Relaxed surfaces of Ba3Zr2S7 (Pnma)

Miller indices refer to the conventional cell with roughly a = 16.1 Å, b = 7.0 Å, c = 11.2 Å. A slab's termination, or an adsorbate's site, needn't be the most stable one. Unless it was free, the lattice is the bulk crystal's, which may come from another functional.

A (101) slab (48 Ba, 112 S and 32 Zr atoms), relaxed in r2SCAN+rVV10 with the first 100 atoms held:
192
Lattice="13.9813 0 0 0 19.6516 0 0 0 34.2539" pbc="T T F"
Ba 1.748 9.327 12.347
Ba 8.738 9.327 12.347
S 1.748 12.452 12.6
S 8.738 12.452 12.6
Ba 5.243 12.744 13.039
Ba 12.234 12.744 13.039
S 0.026 3.776 13.282
S 3.469 3.776 13.282
S 7.017 3.776 13.282
S 10.46 3.776 13.282
Zr 1.748 14.793 13.26
Zr 8.738 14.793 13.26
S 1.748 17.543 13.449
S 8.738 17.543 13.449
Ba 5.243 17.229 13.576
Ba 12.234 17.229 13.576
S 5.243 0.704 13.939
S 12.234 0.704 13.939
Zr 1.748 5.507 14.035
Zr 8.738 5.507 14.035
S 3.499 7.289 14.122
S 6.987 7.289 14.122
S 10.489 7.289 14.122
S 13.978 7.289 14.122
Ba 1.748 1.014 14.365
Ba 8.738 1.014 14.365
Zr 5.243 9.006 14.478
Zr 12.234 9.006 14.478
S 0.026 14.898 15.144
S 3.469 14.898 15.144
S 7.017 14.898 15.144
S 10.46 14.898 15.144
S 3.522 10.77 15.254
S 6.964 10.77 15.254
S 10.512 10.77 15.254
S 13.955 10.77 15.254
Zr 1.748 16.663 15.92
Zr 8.738 16.663 15.92
Ba 5.243 5.003 16.033
Ba 12.234 5.003 16.033
S 0.003 18.38 16.276
S 3.492 18.38 16.276
S 6.994 18.38 16.276
S 10.483 18.38 16.276
Zr 5.243 0.51 16.363
Zr 12.234 0.51 16.363
S 1.748 5.314 16.459
S 8.738 5.314 16.459
Ba 1.748 8.44 16.821
Ba 8.738 8.44 16.821
S 5.243 8.126 16.949
S 12.234 8.126 16.949
S 3.522 2.241 17.116
S 6.964 2.241 17.116
S 10.512 2.241 17.116
S 13.955 2.241 17.116
Zr 5.243 10.876 17.138
Zr 12.234 10.876 17.138
Ba 1.748 12.925 17.359
Ba 8.738 12.925 17.359
S 5.243 13.217 17.798
S 12.234 13.217 17.798
Ba 5.243 16.342 18.051
Ba 12.234 16.342 18.051
S 1.748 16.026 18.368
S 8.738 16.026 18.368
S 0.003 10.34 18.84
S 3.492 10.34 18.84
S 6.994 10.34 18.84
S 10.483 10.34 18.84
Ba 1.748 19.614 18.758
Ba 8.738 19.614 18.758
Zr 5.243 2.357 19.04
Zr 12.234 2.357 19.04
S 5.243 19.385 19.008
S 12.234 19.385 19.008
S 5.243 4.874 19.291
S 12.234 4.874 19.291
Ba 1.748 4.467 19.478
Ba 8.738 4.467 19.478
Ba 5.243 7.968 20.136
Ba 12.234 7.968 20.136
S 1.748 7.561 20.322
S 8.738 7.561 20.322
Zr 1.748 10.078 20.573
Zr 8.738 10.078 20.573
S 1.748 12.701 20.605
S 8.738 12.701 20.605
S 3.499 2.095 20.773
S 6.987 2.095 20.773
S 10.489 2.095 20.773
S 13.978 2.095 20.773
Ba 5.243 12.472 20.856
Ba 12.234 12.472 20.856
S 5.243 16.06 21.246
S 12.234 16.06 21.246
Ba 1.748 15.744 21.563
Ba 8.738 15.744 21.563
S 1.748 18.869 21.815
S 8.738 18.869 21.815
Zr 12.313 4.616 8.107
S 2.996 15.82 8.345
S 10.042 15.797 8.329
S 12.525 6.921 8.354
Ba 2.265 6.788 8.582
Ba 8.195 6.851 8.593
S 5.248 7.316 8.669
Ba 12.201 10.1 9.083
Ba 5.02 10.229 9.099
S 5.528 13.243 9.148
S 1.813 9.902 9.247
S 0.079 3.686 9.273
S 10.487 3.908 9.317
S 8.996 9.852 9.251
S 12.421 13.117 9.307
S 3.573 3.945 9.572
S 6.96 3.932 9.552
Ba 1.69 13.196 9.603
Ba 8.751 13.157 9.589
Zr 4.939 15.619 9.73
Zr 11.94 15.599 9.761
S 5.401 18.085 10.215
S 12.36 18.082 10.245
Ba 1.707 17.779 10.414
Ba 8.722 17.765 10.41
Ba 5.264 1.548 10.921
Ba 12.238 1.55 11.082
S 1.705 1.164 11.236
S 8.873 1.182 11.212
Zr 1.935 3.629 11.263
Zr 8.578 3.644 11.261
S 1.588 6.233 11.392
S 8.868 6.252 11.406
S 0.098 15.275 11.397
S 7.088 15.271 11.41
Ba 5.251 5.993 11.533
S 3.668 15.181 11.706
S 10.659 15.198 11.72
Ba 12.236 6.048 11.774
S 12.258 9.655 12.044
S 5.242 9.727 12.076
Ba 5.345 19.273 22.051
Ba 12.169 19.033 22.295
S 3.495 10.178 22.41
S 13.959 10.247 22.438
S 6.938 10.271 22.441
Zr 1.723 1.463 22.507
Zr 8.746 1.507 22.519
S 10.383 10.092 22.526
Ba 12.309 3.846 22.734
S 8.561 4.57 22.679
Ba 5.262 3.792 22.827
S 1.875 4.341 22.816
S 12.2 6.883 23.089
S 5.102 6.852 23.173
Zr 1.767 11.989 23.287
Zr 8.78 11.959 23.289
S 10.606 13.544 23.346
S 0.065 13.723 23.486
Zr 5.21 15.619 23.628
Ba 8.401 7.683 23.703
S 7.036 13.933 23.704
S 3.634 13.694 23.802
Ba 1.461 7.891 23.931
Zr 12.165 15.621 23.9
S 3.114 17.019 24.005
S 10.132 16.894 24.198
S 0.089 1.676 24.335
S 7.07 1.675 24.284
S 13.799 17.314 24.312
S 10.399 2.031 24.391
S 3.474 1.378 24.513
Zr 8.668 3.761 24.904
S 6.25 17.494 24.933
Zr 1.614 3.621 25.046
Ba 5.241 11.018 25
Ba 12.354 11.462 25.149
Zr 12.08 6.577 25.447
Zr 5.108 6.463 25.538
S 1.905 10.985 25.456
Zr 4.077 18.592 25.512
S 8.699 11.49 25.634
S 6.467 4.519 25.837
S 13.493 4.639 25.763
S 9.787 5.78 25.931
Ba 9.224 14.686 25.995
Ba 1.298 15.416 26.045
S 2.859 5.558 26.064
S 13.037 8.563 26.224
S 6.138 8.428 26.312
S 12.253 14.503 26.255
S 3.159 17.78 27.432
